Relaxed structures from a DFT study of SiH3(NiPr2) adsorbed on bare Ge(100), with buckled dimers (p(2×2))

They can include metastable forms and reference structures, such as a clean host or a free molecule. Learned potentials proposed many of the starting structures, and made any amorphous part.

A slab (C6Ge56H33NSi), relaxed in r2SCAN+rVV10 with the first 32 atoms held:
97
Lattice="11.3135 0 0 0 11.3135 0 0 0 31" pbc="T T F"
H 3.683 0.842 5.007
H 9.322 0.855 5
H 4.815 1.974 5.007
H 10.459 1.992 5
H 0.855 3.665 5
H 6.498 3.683 5.007
H 1.992 4.802 5
H 7.63 4.815 5.007
H 3.665 6.511 5
H 9.34 6.498 5.007
H 4.802 7.649 5
H 10.472 7.63 5.007
H 0.842 9.34 5.007
H 6.511 9.322 5
H 1.974 10.472 5.007
H 7.649 10.459 5
Ge 2.828 0 5.938
Ge 8.485 0 5.938
Ge 0 2.828 5.938
Ge 5.657 2.828 5.938
Ge 2.828 5.657 5.938
Ge 8.485 5.657 5.938
Ge 0 8.485 5.938
Ge 5.657 8.485 5.938
Ge 1.414 1.414 7.353
Ge 7.071 1.414 7.353
Ge 4.243 4.243 7.353
Ge 9.899 4.243 7.353
Ge 1.414 7.071 7.353
Ge 7.071 7.071 7.353
Ge 4.243 9.899 7.353
Ge 9.899 9.899 7.353
Ge 11.3 0.007 8.756
Ge 8.529 2.783 8.759
Ge 2.787 2.87 8.761
Ge 0.01 5.647 8.76
Ge 5.65 5.669 8.757
Ge 2.874 8.441 8.76
Ge 8.44 8.53 8.762
Ge 5.664 11.306 8.763
Ge 4.219 1.436 10.089
Ge 7.09 4.223 10.073
Ge 9.877 7.091 10.08
Ge 1.43 9.879 10.073
Ge 9.918 1.387 10.262
Ge 1.395 4.262 10.261
Ge 4.271 7.053 10.262
Ge 7.048 9.92 10.267
Ge 5.676 2.827 11.461
Ge 8.492 5.646 11.462
Ge 0.005 8.48 11.463
Ge 2.826 11.293 11.459
Ge 0.009 2.812 11.714
Ge 2.847 5.647 11.712
Ge 5.659 8.486 11.732
Ge 8.483 11.311 11.729
Ge 7.091 1.578 13.042
Ge 1.464 7.214 13.044
Ge 4.077 9.884 13.04
Ge 1.583 1.444 13.055
Ge 4.225 4.082 13.055
Ge 9.751 4.187 13.052
Ge 7.236 7.091 13.054
Ge 9.88 9.745 13.059
Ge 6.362 4.955 13.842
Ge 10.648 6.319 13.813
Ge 0.703 10.623 13.835
Ge 4.996 0.665 13.962
Ge 8.973 8.001 14.638
Ge 3.261 2.407 14.679
Ge 8.044 3.257 14.665
Ge 2.385 8.927 14.65
H 5.563 0.142 15.569
H 5.534 8.312 15.562
H 7.9 10.453 16.014
H 4.991 6.874 16.434
C 5.613 7.77 16.508
H 6.652 7.453 16.63
C 8.084 10.774 17.041
H 3.625 11.124 17.013
H 7.84 0.524 17.127
Si 5.087 11.304 17.063
H 9.153 10.671 17.234
H 4.086 8.874 17.489
H 5.524 1.279 17.638
C 5.14 8.639 17.671
N 5.839 9.941 17.726
H 7.625 8.897 17.93
C 7.287 9.932 18.034
H 4.636 6.978 18.944
C 5.227 7.894 18.998
H 6.255 7.609 19.229
C 7.543 10.397 19.465
H 7.228 0.123 19.586
H 8.607 10.337 19.702
H 4.844 8.506 19.816
H 6.993 9.791 20.185

A slab (C6Ge56H33NSi), relaxed in r2SCAN+rVV10 with the first 32 atoms held:
97
Lattice="11.3135 0 0 0 11.3135 0 0 0 31" pbc="T T F"
H 3.683 0.842 5.007
H 9.322 0.855 5
H 4.815 1.974 5.007
H 10.459 1.992 5
H 0.855 3.665 5
H 6.498 3.683 5.007
H 1.992 4.802 5
H 7.63 4.815 5.007
H 3.665 6.511 5
H 9.34 6.498 5.007
H 4.802 7.649 5
H 10.472 7.63 5.007
H 0.842 9.34 5.007
H 6.511 9.322 5
H 1.974 10.472 5.007
H 7.649 10.459 5
Ge 2.828 0 5.938
Ge 8.485 0 5.938
Ge 0 2.828 5.938
Ge 5.657 2.828 5.938
Ge 2.828 5.657 5.938
Ge 8.485 5.657 5.938
Ge 0 8.485 5.938
Ge 5.657 8.485 5.938
Ge 1.414 1.414 7.353
Ge 7.071 1.414 7.353
Ge 4.243 4.243 7.353
Ge 9.899 4.243 7.353
Ge 1.414 7.071 7.353
Ge 7.071 7.071 7.353
Ge 4.243 9.899 7.353
Ge 9.899 9.899 7.353
Ge 11.305 0.009 8.761
Ge 8.529 2.783 8.758
Ge 2.787 2.871 8.763
Ge 0.016 5.648 8.755
Ge 5.649 5.665 8.762
Ge 2.874 8.441 8.761
Ge 8.441 8.526 8.762
Ge 5.663 11.3 8.758
Ge 4.225 1.431 10.081
Ge 7.094 4.216 10.079
Ge 9.888 7.089 10.073
Ge 1.439 9.88 10.081
Ge 9.919 1.395 10.263
Ge 1.395 4.269 10.264
Ge 4.263 7.051 10.266
Ge 7.041 9.915 10.263
Ge 8.494 5.661 11.445
Ge 2.821 0.007 11.473
Ge 5.645 2.83 11.46
Ge 11.311 8.492 11.463
Ge 8.462 0.011 11.711
Ge 11.303 2.846 11.718
Ge 2.832 5.659 11.729
Ge 5.654 8.479 11.733
Ge 4.238 4.085 13.036
Ge 7.241 7.059 13.013
Ge 9.842 9.756 13.038
Ge 1.561 1.474 13.057
Ge 7.093 1.579 13.061
Ge 9.723 4.209 13.06
Ge 1.431 7.226 13.058
Ge 4.08 9.877 13.07
Ge 4.954 0.705 13.844
Ge 10.602 6.35 13.826
Ge 0.648 10.662 13.817
Ge 6.332 4.984 14
H 4.664 7.413 14.611
Ge 8.912 8.036 14.628
Ge 2.321 8.978 14.642
Ge 3.277 2.406 14.66
Ge 8.068 3.232 14.714
H 5.75 5.54 15.623
Si 4.552 6.593 15.828
H 3.375 5.704 15.909
H 6.088 8.698 16.106
H 4.216 10.114 16.875
N 4.832 7.495 17.226
C 5.772 8.633 17.157
H 5.785 10.78 17.374
C 5.089 9.95 17.511
H 7.513 7.462 17.698
H 7.737 9.205 17.841
H 2.247 6.72 17.895
C 7.025 8.392 17.992
H 4.173 4.995 18.245
H 2.532 8.412 18.305
C 4.273 7.143 18.544
C 2.767 7.386 18.588
H 4.761 9.963 18.554
H 5.708 5.561 18.922
C 4.628 5.712 18.935
H 6.792 8.345 19.058
H 4.744 7.814 19.267
H 2.377 7.198 19.591
H 4.256 5.481 19.936

A slab (C6Ge56H33NSi), relaxed in r2SCAN+rVV10 with the first 32 atoms held:
97
Lattice="11.3135 0 0 0 11.3135 0 0 0 31" pbc="T T F"
H 3.683 0.842 5.007
H 9.322 0.855 5
H 4.815 1.974 5.007
H 10.459 1.992 5
H 0.855 3.665 5
H 6.498 3.683 5.007
H 1.992 4.802 5
H 7.63 4.815 5.007
H 3.665 6.511 5
H 9.34 6.498 5.007
H 4.802 7.649 5
H 10.472 7.63 5.007
H 0.842 9.34 5.007
H 6.511 9.322 5
H 1.974 10.472 5.007
H 7.649 10.459 5
Ge 2.828 0 5.938
Ge 8.485 0 5.938
Ge 0 2.828 5.938
Ge 5.657 2.828 5.938
Ge 2.828 5.657 5.938
Ge 8.485 5.657 5.938
Ge 0 8.485 5.938
Ge 5.657 8.485 5.938
Ge 1.414 1.414 7.353
Ge 7.071 1.414 7.353
Ge 4.243 4.243 7.353
Ge 9.899 4.243 7.353
Ge 1.414 7.071 7.353
Ge 7.071 7.071 7.353
Ge 4.243 9.899 7.353
Ge 9.899 9.899 7.353
Ge 11.3 0.012 8.749
Ge 8.52 2.794 8.755
Ge 2.79 2.874 8.759
Ge 0.01 5.652 8.768
Ge 5.651 5.662 8.763
Ge 2.887 8.426 8.754
Ge 8.44 8.525 8.76
Ge 5.662 11.304 8.768
Ge 1.441 9.873 10.039
Ge 4.236 1.458 10.093
Ge 7.091 4.222 10.094
Ge 9.857 7.079 10.092
Ge 9.913 1.402 10.241
Ge 1.417 4.277 10.265
Ge 4.272 7.039 10.277
Ge 7.037 9.898 10.266
Ge 0.01 8.49 11.423
Ge 2.823 11.305 11.422
Ge 5.642 2.866 11.501
Ge 8.448 5.673 11.498
Ge 8.461 0.015 11.683
Ge 11.3 2.855 11.681
Ge 2.859 5.647 11.763
Ge 5.667 8.452 11.758
Ge 1.545 1.453 12.979
Ge 7.099 1.566 13.045
Ge 9.743 4.213 13.04
Ge 1.433 7.238 13.029
Ge 9.867 9.772 12.978
Ge 4.072 9.873 13.022
Ge 4.278 4.104 13.133
Ge 7.204 7.03 13.13
Ge 4.955 0.689 13.796
Ge 10.614 6.356 13.804
Ge 0.648 10.672 13.798
Ge 6.301 4.999 14.331
Ge 3.233 2.329 14.584
Ge 8.982 8.088 14.581
Ge 2.325 8.988 14.595
Ge 8.146 3.17 14.672
H 3.479 6.255 15.078
H 5.232 7.998 15.211
Si 4.445 6.973 15.926
H 7.27 7.091 16.093
H 5.426 2.884 16.271
N 5.71 5.744 16.402
H 3.269 4.281 16.533
H 8.359 4.889 16.625
C 6.919 6.5 16.943
H 3.822 7.526 17.144
C 5.803 3.325 17.197
H 6.889 3.321 17.162
C 5.215 4.71 17.41
C 8.07 5.615 17.386
C 3.695 4.604 17.484
H 8.931 6.26 17.57
H 5.902 8.282 17.727
H 3.217 5.531 17.801
H 5.483 2.678 18.016
C 6.573 7.489 18.056
H 3.441 3.838 18.217
H 7.85 5.08 18.312
H 5.564 5.083 18.378
H 7.499 7.966 18.38
H 6.128 7.002 18.926

A slab (C6Ge56H33NSi), relaxed in r2SCAN+rVV10 with the first 32 atoms held:
97
Lattice="11.3135 0 0 0 11.3135 0 0 0 31" pbc="T T F"
H 3.683 0.842 5.007
H 9.322 0.855 5
H 4.815 1.974 5.007
H 10.459 1.992 5
H 0.855 3.665 5
H 6.498 3.683 5.007
H 1.992 4.802 5
H 7.63 4.815 5.007
H 3.665 6.511 5
H 9.34 6.498 5.007
H 4.802 7.649 5
H 10.472 7.63 5.007
H 0.842 9.34 5.007
H 6.511 9.322 5
H 1.974 10.472 5.007
H 7.649 10.459 5
Ge 2.828 0 5.938
Ge 8.485 0 5.938
Ge 0 2.828 5.938
Ge 5.657 2.828 5.938
Ge 2.828 5.657 5.938
Ge 8.485 5.657 5.938
Ge 0 8.485 5.938
Ge 5.657 8.485 5.938
Ge 1.414 1.414 7.353
Ge 7.071 1.414 7.353
Ge 4.243 4.243 7.353
Ge 9.899 4.243 7.353
Ge 1.414 7.071 7.353
Ge 7.071 7.071 7.353
Ge 4.243 9.899 7.353
Ge 9.899 9.899 7.353
Ge 11.303 0.01 8.761
Ge 8.529 2.785 8.758
Ge 2.786 2.873 8.761
Ge 0.011 5.652 8.758
Ge 5.649 5.665 8.762
Ge 2.872 8.44 8.76
Ge 8.441 8.528 8.763
Ge 5.665 11.298 8.755
Ge 4.224 1.427 10.072
Ge 7.097 4.22 10.08
Ge 9.88 7.089 10.083
Ge 1.433 9.875 10.08
Ge 9.917 1.395 10.262
Ge 1.396 4.273 10.262
Ge 4.261 7.05 10.265
Ge 7.043 9.918 10.265
Ge 5.65 2.821 11.445
Ge 2.819 0.004 11.46
Ge 8.48 5.67 11.464
Ge 11.304 8.494 11.472
Ge 8.466 0.012 11.717
Ge 11.299 2.853 11.71
Ge 2.832 5.66 11.732
Ge 5.652 8.481 11.728
Ge 1.555 1.472 13.035
Ge 4.251 4.073 13.012
Ge 7.224 7.076 13.041
Ge 7.103 1.591 13.059
Ge 9.732 4.221 13.063
Ge 1.434 7.235 13.068
Ge 9.837 9.754 13.056
Ge 4.085 9.883 13.055
Ge 4.962 0.711 13.824
Ge 10.607 6.361 13.845
Ge 0.648 10.668 13.815
Ge 6.323 4.983 14.006
Ge 3.277 2.399 14.625
H 3.907 6.667 14.595
Ge 2.333 8.996 14.638
Ge 8.078 3.245 14.716
Ge 8.906 8.04 14.661
H 5.748 5.563 15.63
Si 4.694 6.76 15.835
H 2.591 5.21 16.048
H 5.584 7.932 15.952
H 1.143 7.082 16.761
C 2.618 5.531 17.099
H 0.464 5.512 17.24
N 3.751 6.473 17.205
C 1.288 6.212 17.404
H 3.771 3.794 17.691
H 2.024 3.568 17.768
C 2.83 4.282 17.947
H 4.527 9.054 17.9
H 2.818 8.787 18.246
H 6.217 7.11 18.322
H 1.236 6.542 18.445
C 4.058 7.033 18.535
C 3.831 8.541 18.568
H 2.835 4.519 19.014
H 5.609 5.581 18.975
C 5.469 6.663 18.983
H 3.353 6.571 19.231
H 3.985 8.93 19.577
H 5.663 7.032 19.992
